Relaxed structures from a DFT study of interstitial H in amorphous In-Ga oxide (In:Ga = 1:1)

They can include metastable forms and reference structures, such as a clean host or a free molecule. Learned potentials proposed many of the starting structures, and made any amorphous part.

A periodic cell (Ga36HIn36O108, charge +1), relaxed in HSE06:
181
Lattice="13.1634 0 0 0 13.1634 0 0 0 13.1634" pbc="T T T"
In 8.823 6.87 0.046
O 7.995 5.024 0.245
O 11.811 10.625 0.277
O 11.746 3.14 0.426
In 0.754 10.118 0.432
Ga 8.556 12.185 0.493
Ga 2.097 0.437 0.615
H 8.754 3.967 0.723
O 2.619 9.19 0.681
O 6.729 12.629 0.799
O 10.474 5.589 0.938
O 10.354 8.197 0.9
O 10.16 0.13 1.032
O 1.481 12 1.112
O 3.851 0.743 1.203
O 1.103 1.87 1.236
O 6.144 2.643 1.267
O 9.181 3.162 1.269
Ga 5.298 5.419 1.566
In 2.69 7.346 1.704
Ga 5.926 8.551 1.667
In 4.863 12.02 1.667
Ga 4.418 2.392 1.806
O 3.876 4.201 1.803
O 7.621 7.722 1.832
O 9.204 11.119 1.875
Ga 10.846 3.854 1.974
O 4.755 7.156 1.966
Ga 11.15 6.784 2.209
In 11.352 11.394 2.238
In 9.056 9.22 2.498
O 5.636 10.191 2.483
O 1.765 5.715 2.62
O 0.237 10.192 2.594
Ga 9.821 0.86 2.651
In 7.603 3.297 2.818
O 6.652 5.194 2.78
O 8.095 1.257 2.929
O 12.75 12.764 2.853
O 11.786 5.091 3.016
Ga 1.233 11.837 3.021
In 0.095 1.601 3.064
O 11.073 2.236 3.053
O 3.189 11.522 3.099
Ga 2.633 4.122 3.228
O 12.637 7.468 3.245
Ga 8.034 6.329 3.397
O 9.751 7.368 3.398
O 3.831 2.294 3.542
O 2.387 8.402 3.544
Ga 0.243 5.686 3.616
O 0.952 3.452 3.74
O 9.084 4.752 3.757
O 5.504 12.66 3.818
Ga 0.602 8.928 3.911
O 10.675 10.056 3.851
O 7.636 9.498 4.067
Ga 3.197 9.988 4.104
O 10.305 12.923 4.056
O 1.691 0.235 4.241
Ga 6.272 10.826 4.193
In 3.722 0.336 4.549
O 6.531 2.747 4.581
In 7.17 0.659 4.693
O 3.537 4.587 4.759
O 1.54 10.44 4.913
In 10.956 8.263 5.017
Ga 4.801 3.262 5.092
O 7.494 7.012 5.091
O 4.742 9.943 5.118
In 10.802 1.513 5.218
O 12.795 1.537 5.201
O 7.58 11.819 5.172
In 9.602 11.366 5.262
O 0.768 5.565 5.421
Ga 9.919 4.949 5.453
O 8.893 1.772 5.719
O 12.933 8.591 5.668
Ga 7.965 8.716 5.678
In 0.326 3.461 5.834
O 11.017 6.397 5.934
Ga 1.027 0.398 6.027
O 4.397 1.708 6.005
O 11.156 3.6 5.977
O 4.737 6.924 6.111
O 9.584 9.383 6.243
In 2.962 5.804 6.312
Ga 6.683 5.96 6.398
O 5.668 4.375 6.486
O 8.382 4.914 6.498
Ga 4.95 8.662 6.469
O 13.011 12.306 6.604
In 7.411 3.101 6.747
In 0.414 10.323 6.705
O 6.968 0.937 6.822
O 2.821 12.763 6.811
O 1.482 2.031 6.872
O 6.713 9.098 6.942
O 10.089 12.749 6.935
In 12.886 6.549 7.03
Ga 8.848 0.846 7.518
O 1.748 6.919 7.633
In 3.328 1.536 7.734
O 13.096 4.363 7.814
O 3.149 4.368 7.865
O 4.127 9.251 7.997
O 5.548 11.561 8.028
In 11.185 3.436 8.13
In 3.361 11.217 8.148
Ga 6.246 0.057 8.241
O 9.242 2.573 8.215
O 6.5 6.396 8.19
O 11.978 10.312 8.23
In 11.771 12.54 8.272
O 1.522 10.226 8.429
Ga 6.686 10.182 8.463
O 11.769 1.514 8.693
In 5.059 4.926 8.655
O 6.738 3.387 8.81
O 12.261 7.454 8.791
O 5.026 1.175 8.959
O 9.445 7.824 9.033
O 7.878 0.337 9.077
In 10.167 9.777 9.07
O 8.303 10.613 9.121
In 1.416 3.688 9.153
O 10.401 4.966 9.306
Ga 2.176 6.702 9.396
O 2.485 1.979 9.575
Ga 10.805 6.732 9.633
O 4.03 6.725 9.677
Ga 4.456 8.494 9.678
O 0.217 12.881 9.742
In 7.623 7.204 9.763
O 6.279 8.896 9.803
In 0.14 9.308 9.758
In 8.629 3.715 9.885
O 10.517 11.907 9.941
O 3.299 12.186 10.02
Ga 5.762 2.43 10.116
Ga 12.595 1.306 10.34
O 4.62 3.865 10.438
O 1.895 5.218 10.434
O 7.589 5.357 10.649
O 1.243 7.771 10.576
In 8.49 12.272 10.57
Ga 1.61 12.24 10.74
O 0.105 2.918 10.79
O 3.676 9.543 10.876
O 11.427 9.463 10.907
O 6.327 11.623 10.864
Ga 3.143 1.809 11.264
Ga 4.692 12.298 11.276
O 9.982 3.307 11.438
O 6.989 2.818 11.508
O 10.796 6.819 11.54
O 0.659 10.823 11.454
O 4.886 1.047 11.568
In 11.737 11.619 11.622
O 8.024 7.997 11.716
In 7.022 9.799 11.74
O 11.745 0.561 11.802
In 3.502 5 11.848
O 1.999 0.476 11.934
Ga 6.809 4.594 12.123
O 8.513 0.528 12.234
In 11.181 4.82 12.19
Ga 0.913 6.798 12.15
O 8.704 10.965 12.233
O 2.709 3.143 12.442
O 0.008 5.236 12.529
Ga 11.392 8.512 12.519
Ga 3.886 9.681 12.641
In 10.271 1.71 12.748
In 0.624 3.236 12.845
O 5.309 5.311 12.872
O 2.542 6.484 12.945
O 4.129 11.526 12.867
In 6.65 1.279 12.951
O 13.122 8.14 13.055
O 5.604 9.076 13.086

A periodic cell (Ga36HIn36O108, charge +1), relaxed in r2SCAN:
181
Lattice="13.1634 0 0 0 13.1634 0 0 0 13.1634" pbc="T T T"
In 8.831 6.777 0.036
O 11.725 10.556 0.282
O 11.833 3.138 0.469
O 7.925 5.011 0.475
In 0.728 10.126 0.454
Ga 8.573 12.161 0.488
Ga 2.118 0.41 0.626
O 2.607 9.206 0.739
O 6.719 12.559 0.724
O 10.313 8.13 0.946
O 10.2 0.031 1.049
O 6.092 2.709 1.119
O 10.555 5.503 1.053
O 1.39 12.023 1.125
O 3.878 0.736 1.176
O 1.188 1.873 1.294
O 9.373 2.761 1.386
Ga 5.293 5.452 1.556
Ga 4.363 2.441 1.69
O 3.827 4.255 1.725
In 2.652 7.335 1.72
Ga 5.913 8.546 1.704
In 4.879 12.01 1.677
O 7.582 7.679 1.917
O 9.108 11.055 1.877
Ga 10.847 3.792 2.018
O 4.722 7.171 1.993
Ga 11.108 6.78 2.278
In 11.234 11.502 2.259
Ga 9.737 1.061 2.524
In 9.027 9.171 2.535
O 5.656 10.182 2.533
In 7.621 3.331 2.571
O 1.69 5.686 2.581
O 0.223 10.144 2.584
O 7.947 1.202 2.814
O 6.527 5.169 2.881
O 3.177 11.492 3.033
O 12.738 12.714 2.979
In 0.138 1.563 3.093
O 11.18 2.199 3.133
Ga 1.214 11.796 3.061
Ga 2.635 4.125 3.198
O 12.629 7.406 3.239
O 11.634 5.02 3.339
Ga 7.958 6.293 3.415
O 3.855 2.36 3.469
O 9.725 7.34 3.488
O 2.386 8.361 3.596
O 9.034 4.719 3.665
Ga 0.216 5.621 3.654
O 0.949 3.478 3.753
O 5.503 12.672 3.796
Ga 0.589 8.898 3.899
O 10.652 10.053 3.878
O 10.165 12.918 3.921
Ga 3.188 9.987 4.068
O 1.736 0.256 4.234
O 7.669 9.54 4.164
Ga 6.274 10.858 4.232
In 3.755 0.394 4.537
O 6.62 2.83 4.515
In 7.188 0.716 4.655
O 3.595 4.667 4.689
O 1.532 10.484 4.872
Ga 4.885 3.336 4.961
Ga 10.279 4.906 5.081
O 7.449 6.995 5.141
In 10.953 8.29 5.075
O 4.705 10.012 5.136
In 10.851 1.336 5.199
O 12.851 1.469 5.235
In 9.533 11.364 5.215
O 7.519 11.866 5.265
O 0.802 5.561 5.453
O 8.94 1.813 5.659
O 12.963 8.582 5.667
In 0.313 3.433 5.844
Ga 7.959 8.7 5.754
O 4.447 1.819 5.937
O 11.275 3.537 5.913
O 11.098 6.391 5.916
Ga 1.1 0.402 6.059
O 4.617 7.034 6.134
In 2.889 5.749 6.299
Ga 6.313 6.191 6.339
O 9.575 9.381 6.337
O 5.741 4.449 6.402
O 8.778 4.903 6.398
Ga 4.872 8.79 6.506
In 7.49 3.204 6.649
O 13.061 12.313 6.624
In 0.432 10.322 6.698
O 6.974 1.025 6.785
O 2.875 12.864 6.783
O 1.483 2.072 6.924
O 10.13 12.81 6.854
O 6.663 9.083 6.983
In 12.891 6.542 7.083
H 9.1 5.279 7.234
Ga 8.843 0.883 7.463
In 3.4 1.758 7.693
O 1.763 6.904 7.664
O 3.213 4.271 7.825
O 13.079 4.392 7.854
O 5.537 11.595 8.003
In 11.157 3.444 8.072
O 4.089 9.317 8.055
In 3.337 11.316 8.148
Ga 6.248 0.095 8.173
O 9.213 2.601 8.176
O 6.556 6.359 8.17
O 11.982 10.301 8.21
In 11.788 12.554 8.262
Ga 6.649 10.209 8.501
O 1.519 10.265 8.45
O 11.756 1.539 8.702
In 5.083 4.917 8.687
O 6.751 3.439 8.772
O 12.221 7.455 8.837
O 5.041 1.211 8.928
O 7.881 0.35 9.031
O 9.397 7.812 9.035
In 10.146 9.759 8.996
O 10.242 5.032 9.106
O 8.291 10.63 9.09
In 1.37 3.647 9.183
Ga 2.188 6.698 9.428
O 2.491 1.96 9.574
O 4.056 6.73 9.663
Ga 10.752 6.726 9.677
Ga 4.429 8.52 9.719
O 0.211 12.903 9.749
In 7.588 7.202 9.827
O 6.257 8.905 9.838
In 0.117 9.318 9.776
In 8.63 3.707 9.916
O 10.513 11.914 9.892
Ga 5.802 2.432 10.102
O 3.289 12.198 10.052
Ga 12.565 1.316 10.363
O 4.619 3.828 10.445
O 1.935 5.187 10.425
In 8.492 12.285 10.538
O 1.245 7.776 10.585
O 0.103 2.919 10.833
O 7.643 5.366 10.769
O 6.327 11.606 10.848
Ga 1.588 12.25 10.762
O 11.38 9.444 10.91
O 3.625 9.54 10.921
Ga 3.169 1.8 11.253
Ga 4.692 12.281 11.29
O 10.076 3.313 11.392
O 4.915 1.034 11.545
O 7.052 2.814 11.482
O 0.622 10.83 11.472
O 10.724 6.755 11.582
In 11.67 11.609 11.627
O 11.724 0.553 11.822
O 8.026 8.006 11.769
In 7.038 9.816 11.789
O 1.992 0.492 11.947
In 3.523 4.997 11.869
O 8.535 0.52 12.228
Ga 6.871 4.55 12.248
Ga 0.914 6.832 12.176
O 8.767 10.968 12.199
In 11.244 4.8 12.263
O 2.772 3.116 12.477
O 0.073 5.244 12.558
Ga 11.359 8.633 12.612
Ga 3.868 9.676 12.684
In 10.266 1.73 12.781
In 6.659 1.242 12.926
In 0.685 3.224 12.887
O 5.333 5.352 12.857
O 2.57 6.531 12.926
O 4.095 11.53 12.88
O 13.097 8.152 13.07
O 5.599 9.091 13.124

A periodic cell (Ga36HIn36O108, charge +1), relaxed in HSE06:
181
Lattice="13.1634 0 0 0 13.1634 0 0 0 13.1634" pbc="T T T"
O 11.778 10.657 0.297
O 7.98 5.098 0.369
O 11.819 3.135 0.451
In 0.808 10.161 0.484
Ga 8.548 12.17 0.495
Ga 2.126 0.45 0.628
O 2.646 9.193 0.731
O 6.715 12.611 0.754
O 10.321 8.156 0.919
O 10.163 0.055 1.05
O 10.6 5.519 1.041
O 1.433 12.051 1.132
O 3.877 0.752 1.199
O 6.115 2.696 1.157
O 1.162 1.887 1.281
O 9.366 2.788 1.396
Ga 5.292 5.442 1.543
Ga 4.397 2.438 1.737
In 2.669 7.333 1.731
Ga 5.925 8.55 1.706
In 4.877 12.02 1.678
O 3.837 4.239 1.76
O 9.134 11.044 1.848
O 7.583 7.703 1.948
Ga 10.851 3.813 2.004
O 4.733 7.164 1.974
Ga 11.116 6.779 2.279
In 11.212 11.553 2.288
Ga 9.74 1.086 2.522
In 9.021 9.179 2.535
O 5.65 10.198 2.516
In 7.626 3.323 2.619
O 1.704 5.697 2.619
O 0.268 10.167 2.594
O 6.562 5.161 2.826
O 7.969 1.228 2.864
O 12.754 12.735 2.945
O 3.177 11.496 3.049
In 0.135 1.574 3.093
O 11.185 2.21 3.122
Ga 1.228 11.817 3.056
Ga 2.638 4.136 3.223
O 12.638 7.421 3.231
O 11.653 5.025 3.329
Ga 7.961 6.314 3.376
O 3.871 2.348 3.5
O 9.744 7.361 3.471
O 2.386 8.377 3.584
O 9.042 4.744 3.66
Ga 0.215 5.654 3.669
O 0.97 3.449 3.767
O 5.492 12.678 3.809
Ga 0.598 8.918 3.913
O 10.654 10.071 3.861
O 10.182 12.92 3.914
O 7.646 9.536 4.143
Ga 3.182 9.993 4.082
Ga 6.266 10.858 4.217
O 1.738 0.235 4.259
In 3.751 0.402 4.532
O 6.608 2.818 4.545
In 7.178 0.708 4.668
O 3.586 4.649 4.724
O 1.547 10.46 4.921
Ga 4.871 3.316 5.006
Ga 10.272 4.91 5.087
O 7.446 6.98 5.125
In 10.95 8.297 5.064
O 4.713 10.003 5.123
In 10.845 1.346 5.179
O 12.838 1.449 5.236
In 9.538 11.361 5.21
O 7.534 11.863 5.224
O 0.793 5.543 5.463
O 8.944 1.787 5.671
O 12.939 8.61 5.656
Ga 7.945 8.691 5.722
In 0.319 3.413 5.836
O 11.279 3.532 5.9
O 11.11 6.394 5.894
O 4.426 1.79 5.961
Ga 1.085 0.381 6.07
O 4.605 7.038 6.116
In 2.88 5.756 6.313
Ga 6.296 6.186 6.316
O 9.559 9.373 6.271
O 5.747 4.441 6.406
O 8.785 4.873 6.403
Ga 4.877 8.79 6.498
In 7.49 3.187 6.654
In 0.426 10.303 6.728
O 13.064 12.292 6.672
O 6.974 1.009 6.79
O 2.853 12.838 6.833
O 1.489 2.053 6.905
O 10.127 12.781 6.857
O 6.666 9.091 6.967
In 12.871 6.499 7.096
H 9.129 5.196 7.251
Ga 8.84 0.854 7.457
In 3.38 1.682 7.708
O 1.73 6.888 7.671
O 3.208 4.304 7.83
O 13.073 4.348 7.85
In 11.149 3.397 8.043
O 4.068 9.31 8.034
O 5.541 11.585 8.015
O 6.519 6.372 8.145
Ga 6.246 0.087 8.184
O 9.209 2.561 8.18
In 3.33 11.289 8.167
O 11.968 10.276 8.267
In 11.764 12.53 8.276
O 1.505 10.246 8.474
Ga 6.672 10.209 8.488
O 11.762 1.51 8.699
In 5.079 4.919 8.681
O 6.748 3.429 8.757
O 12.209 7.397 8.849
O 5.047 1.207 8.939
O 7.89 0.299 9.017
O 10.19 4.997 8.987
O 9.401 7.818 9.021
In 10.157 9.75 9.124
O 8.3 10.605 9.131
In 1.386 3.655 9.174
Ga 2.172 6.696 9.433
O 2.483 1.961 9.569
O 4.035 6.741 9.649
Ga 10.713 6.66 9.627
Ga 4.425 8.522 9.698
In 7.581 7.212 9.776
O 6.247 8.905 9.803
In 0.111 9.295 9.797
O 0.149 12.862 9.836
In 8.625 3.707 9.892
O 10.514 11.907 9.933
Ga 5.796 2.453 10.095
O 3.29 12.188 10.056
Ga 12.544 1.334 10.368
O 4.601 3.833 10.428
O 1.939 5.182 10.418
O 1.222 7.76 10.6
In 8.484 12.282 10.558
O 7.583 5.361 10.672
O 0.112 2.92 10.823
Ga 1.603 12.253 10.777
O 3.643 9.524 10.924
O 6.319 11.608 10.857
O 11.405 9.453 10.979
Ga 3.169 1.815 11.248
Ga 4.694 12.293 11.297
O 10.072 3.286 11.352
O 7.03 2.837 11.481
O 10.605 6.58 11.495
O 0.659 10.83 11.505
O 4.906 1.041 11.552
In 11.768 11.683 11.6
O 8.014 8.018 11.702
O 11.706 0.595 11.836
In 7.029 9.809 11.761
O 2.013 0.496 11.949
In 3.507 5 11.865
O 8.512 0.531 12.223
Ga 6.882 4.601 12.206
In 11.248 4.756 12.248
Ga 0.892 6.851 12.209
O 8.719 10.974 12.213
O 2.748 3.131 12.457
O 0.062 5.249 12.547
Ga 3.903 9.674 12.68
In 10.227 1.742 12.778
Ga 11.421 8.87 12.761
In 6.65 1.27 12.92
In 0.675 3.236 12.876
O 5.317 5.312 12.853
O 2.545 6.512 12.949
O 4.115 11.527 12.884
In 8.951 6.795 13.044
O 13.117 8.207 13.105
O 5.624 9.093 13.123

A periodic cell (Ga36HIn36O108, charge +1), relaxed in r2SCAN:
181
Lattice="13.1634 0 0 0 13.1634 0 0 0 13.1634" pbc="T T T"
In 8.686 6.74 0.136
O 11.768 10.659 0.311
O 11.735 3.129 0.425
In 0.701 10.118 0.449
Ga 8.602 12.156 0.47
Ga 2.098 0.431 0.609
O 7.547 5.058 0.676
O 2.6 9.208 0.71
O 10.311 5.496 0.911
O 10.328 8.12 0.892
O 10.189 0.073 1.044
O 6.791 12.699 0.952
O 1.47 12.003 1.118
O 3.865 0.744 1.172
O 6.139 2.605 1.205
O 1.131 1.875 1.252
O 9.271 2.736 1.517
Ga 5.433 5.459 1.51
Ga 4.395 2.423 1.746
In 2.706 7.332 1.686
Ga 5.917 8.576 1.696
In 4.829 12.011 1.7
O 3.937 4.247 1.751
O 4.771 7.166 1.928
O 7.592 7.724 1.906
O 9.131 11.098 1.887
Ga 10.802 3.801 1.979
H 7.405 0.41 2.181
Ga 11.104 6.75 2.17
In 11.28 11.509 2.242
Ga 9.777 1.064 2.543
In 9.076 9.197 2.491
O 5.667 10.206 2.532
In 7.581 3.445 2.611
O 1.76 5.695 2.558
O 0.256 10.17 2.602
O 7.907 0.967 2.848
O 11.787 5.095 2.92
O 12.763 12.75 2.928
O 6.494 5.252 3.043
Ga 1.233 11.813 3.037
In 0.137 1.595 3.095
O 11.181 2.241 3.13
O 3.189 11.496 3.095
Ga 2.67 4.131 3.182
O 12.621 7.457 3.237
O 9.748 7.362 3.412
O 3.817 2.334 3.495
Ga 7.98 6.349 3.46
Ga 0.245 5.671 3.57
O 2.417 8.357 3.572
O 0.968 3.484 3.73
O 9.09 4.776 3.705
O 5.492 12.665 3.829
Ga 0.619 8.894 3.894
O 10.678 10.085 3.856
O 10.207 12.971 3.932
O 7.738 9.594 4.148
Ga 3.214 9.965 4.109
O 1.706 0.26 4.235
Ga 6.287 10.844 4.249
O 6.593 2.779 4.428
In 3.725 0.376 4.571
O 3.59 4.641 4.7
In 7.085 0.709 4.776
O 1.564 10.44 4.909
Ga 4.894 3.342 4.982
In 10.974 8.281 4.998
O 7.505 7.082 5.148
O 4.755 9.934 5.145
In 10.816 1.43 5.216
O 12.817 1.527 5.25
In 9.545 11.393 5.183
O 7.517 11.868 5.301
Ga 9.941 4.954 5.401
O 0.785 5.589 5.385
O 8.872 1.798 5.63
O 12.961 8.569 5.669
In 0.306 3.483 5.81
Ga 8.015 8.761 5.754
O 4.509 1.788 5.942
O 11.154 3.595 5.937
O 11.027 6.402 5.905
Ga 1.071 0.427 6.05
O 4.771 6.902 6.22
In 2.953 5.787 6.276
O 9.64 9.429 6.33
Ga 6.715 5.999 6.443
O 5.728 4.386 6.457
O 8.432 4.972 6.491
Ga 4.956 8.661 6.501
O 13.056 12.317 6.599
In 7.474 3.158 6.748
In 0.435 10.32 6.693
O 2.883 12.858 6.763
O 6.976 1.02 6.874
O 1.501 2.09 6.874
O 10.127 12.825 6.855
In 12.897 6.583 6.993
O 6.72 9.094 6.989
Ga 8.857 0.866 7.502
O 1.771 6.915 7.616
In 3.4 1.755 7.674
O 3.172 4.269 7.803
O 13.084 4.404 7.793
O 4.159 9.295 8.028
In 11.178 3.457 8.091
In 3.362 11.283 8.111
O 5.553 11.593 8.058
O 9.228 2.598 8.175
O 12 10.322 8.204
In 11.792 12.558 8.246
Ga 6.255 0.085 8.267
O 6.561 6.356 8.276
O 1.546 10.253 8.432
Ga 6.653 10.178 8.502
In 5.027 4.953 8.636
O 11.76 1.538 8.685
O 6.769 3.474 8.848
O 12.248 7.491 8.755
O 5.033 1.232 8.94
In 10.152 9.748 8.929
O 9.418 7.794 9.029
O 7.902 0.359 9.082
In 1.362 3.653 9.139
O 8.289 10.602 9.122
O 10.408 4.957 9.322
Ga 2.143 6.715 9.392
O 2.461 1.953 9.547
Ga 10.816 6.733 9.611
O 4.008 6.728 9.666
Ga 4.438 8.504 9.705
O 0.22 12.905 9.718
In 0.125 9.339 9.762
In 8.638 3.73 9.909
In 7.637 7.173 9.877
O 6.275 8.884 9.86
O 10.521 11.909 9.879
O 3.289 12.194 10.017
Ga 5.763 2.473 10.104
Ga 12.57 1.307 10.346
O 4.564 3.849 10.396
O 1.858 5.208 10.392
In 8.518 12.255 10.545
O 1.221 7.784 10.573
Ga 1.589 12.241 10.73
O 0.065 2.931 10.804
O 7.815 5.385 10.95
O 11.379 9.459 10.889
O 3.665 9.568 10.897
O 6.343 11.649 10.911
Ga 3.125 1.809 11.235
Ga 4.668 12.276 11.265
O 0.633 10.823 11.446
O 4.875 1.033 11.543
O 6.986 2.826 11.511
O 9.957 3.277 11.457
O 10.84 6.796 11.505
In 11.678 11.586 11.619
O 11.715 0.541 11.792
In 3.458 5.009 11.822
O 8.052 7.995 11.812
In 7.032 9.798 11.768
O 1.983 0.478 11.927
O 8.5 0.492 12.235
Ga 6.794 4.541 12.247
In 11.176 4.797 12.17
Ga 0.873 6.82 12.158
O 8.75 10.947 12.217
O 2.707 3.132 12.438
Ga 11.325 8.45 12.475
O 13.16 5.247 12.569
Ga 3.867 9.683 12.668
In 10.257 1.695 12.769
O 5.251 5.366 12.779
In 6.607 1.229 12.873
In 0.621 3.237 12.87
O 2.521 6.524 12.906
O 4.141 11.534 12.884
O 13.069 8.152 13.047
O 5.6 9.107 13.115

A periodic cell (Ga36HIn36O108, charge +1), relaxed in HSE06:
181
Lattice="13.1634 0 0 0 13.1634 0 0 0 13.1634" pbc="T T T"
In 8.65 6.784 0.166
O 11.814 10.747 0.346
O 11.697 3.139 0.414
In 0.696 10.113 0.467
Ga 8.573 12.176 0.476
Ga 2.089 0.449 0.601
O 7.482 5.125 0.633
O 2.587 9.186 0.673
O 10.271 5.52 0.911
O 10.333 8.127 0.872
O 10.153 0.113 1.038
O 6.78 12.74 0.963
O 1.503 12.002 1.099
O 3.845 0.76 1.198
O 1.083 1.87 1.218
O 6.153 2.601 1.246
Ga 5.469 5.455 1.482
O 9.246 2.772 1.563
In 2.728 7.328 1.679
Ga 5.919 8.591 1.688
In 4.817 12.028 1.701
Ga 4.413 2.422 1.787
O 3.962 4.242 1.787
O 4.792 7.162 1.897
O 7.601 7.758 1.902
O 9.142 11.112 1.869
Ga 10.789 3.818 1.98
H 7.4 0.438 2.199
Ga 11.1 6.769 2.161
In 11.27 11.555 2.247
Ga 9.768 1.09 2.542
In 9.078 9.226 2.499
O 5.659 10.227 2.506
O 1.775 5.713 2.587
O 0.302 10.185 2.626
In 7.57 3.439 2.672
O 7.906 0.972 2.873
O 11.813 5.118 2.863
O 12.783 12.773 2.891
O 6.53 5.259 3.028
Ga 1.25 11.832 2.997
In 0.138 1.607 3.088
O 11.188 2.256 3.12
O 3.187 11.491 3.104
Ga 2.681 4.156 3.2
O 12.622 7.477 3.239
O 9.751 7.387 3.398
O 3.84 2.324 3.529
Ga 7.998 6.358 3.475
O 2.429 8.365 3.545
Ga 0.243 5.707 3.567
O 0.995 3.459 3.732
O 9.105 4.792 3.73
O 10.677 10.111 3.835
O 5.482 12.669 3.847
Ga 0.643 8.906 3.916
O 10.225 12.994 3.926
O 7.692 9.562 4.114
Ga 3.216 9.962 4.118
O 1.711 0.234 4.249
Ga 6.282 10.842 4.227
O 6.588 2.768 4.47
In 3.722 0.38 4.576
O 3.581 4.624 4.737
In 7.085 0.694 4.79
Ga 4.877 3.319 5.028
In 10.973 8.297 4.986
O 1.599 10.374 4.978
O 4.771 9.921 5.126
In 10.817 1.47 5.192
O 12.813 1.525 5.245
O 7.523 7.069 5.164
In 9.576 11.414 5.186
O 7.547 11.856 5.248
Ga 9.94 4.964 5.428
O 0.767 5.574 5.377
O 8.881 1.776 5.645
O 12.94 8.578 5.671
Ga 8.005 8.771 5.728
In 0.34 3.468 5.805
O 11.154 3.598 5.94
O 11.026 6.416 5.894
Ga 1.053 0.405 6.044
O 4.491 1.76 5.973
O 4.775 6.911 6.214
In 2.963 5.805 6.287
O 9.632 9.435 6.26
O 5.73 4.377 6.475
O 8.421 4.95 6.496
Ga 6.718 5.988 6.45
Ga 4.971 8.668 6.495
O 13.06 12.291 6.622
In 0.437 10.299 6.721
In 7.472 3.143 6.762
O 2.88 12.819 6.794
O 6.986 1.005 6.878
O 1.521 2.057 6.853
O 10.132 12.798 6.865
In 12.891 6.574 6.976
O 6.731 9.102 6.984
Ga 8.873 0.854 7.497
O 1.753 6.917 7.6
In 3.385 1.641 7.693
O 3.16 4.327 7.814
O 13.097 4.362 7.78
O 4.161 9.292 8.018
In 11.191 3.427 8.08
In 3.367 11.256 8.131
O 5.569 11.583 8.064
O 9.235 2.584 8.176
O 11.995 10.305 8.241
Ga 6.273 0.072 8.277
O 6.558 6.35 8.277
In 11.786 12.533 8.258
O 1.544 10.24 8.452
Ga 6.675 10.175 8.502
In 5.021 4.957 8.632
O 11.746 1.51 8.682
O 12.258 7.458 8.744
O 6.779 3.46 8.848
O 5.052 1.215 8.953
O 9.435 7.8 9.046
In 10.172 9.751 9.038
O 7.928 0.318 9.065
In 1.392 3.662 9.125
O 8.301 10.578 9.16
O 10.4 4.937 9.271
Ga 2.135 6.714 9.376
O 2.483 1.967 9.542
O 3.993 6.743 9.639
Ga 10.822 6.701 9.574
Ga 4.442 8.505 9.695
O 0.214 12.894 9.728
O 6.279 8.875 9.847
In 0.135 9.336 9.78
In 8.645 3.737 9.887
In 7.646 7.179 9.86
O 10.528 11.893 9.921
O 3.29 12.184 10.021
Ga 5.757 2.484 10.098
Ga 12.567 1.3 10.334
O 4.567 3.863 10.383
O 1.856 5.21 10.381
O 1.208 7.768 10.569
In 8.513 12.253 10.56
Ga 1.591 12.233 10.729
O 0.086 2.91 10.78
O 7.79 5.383 10.893
O 11.392 9.457 10.921
O 3.682 9.561 10.896
O 6.335 11.642 10.902
Ga 3.12 1.804 11.237
Ga 4.672 12.283 11.27
O 0.632 10.821 11.449
O 6.956 2.841 11.519
O 9.934 3.296 11.459
O 10.849 6.768 11.468
O 4.867 1.035 11.558
In 11.708 11.603 11.643
O 11.702 0.556 11.783
In 3.429 4.995 11.814
O 8.047 7.993 11.801
In 7.021 9.794 11.753
O 1.992 0.468 11.92
O 8.481 0.509 12.229
Ga 6.769 4.577 12.198
In 11.14 4.806 12.2
Ga 0.864 6.809 12.157
O 8.703 10.961 12.231
O 2.676 3.131 12.419
Ga 11.322 8.378 12.444
O 13.135 5.234 12.541
In 10.243 1.701 12.748
Ga 3.87 9.691 12.664
In 0.59 3.233 12.841
O 5.209 5.34 12.758
In 6.602 1.262 12.882
O 2.492 6.489 12.922
O 4.158 11.535 12.889
O 13.06 8.149 13.037
O 5.604 9.113 13.106
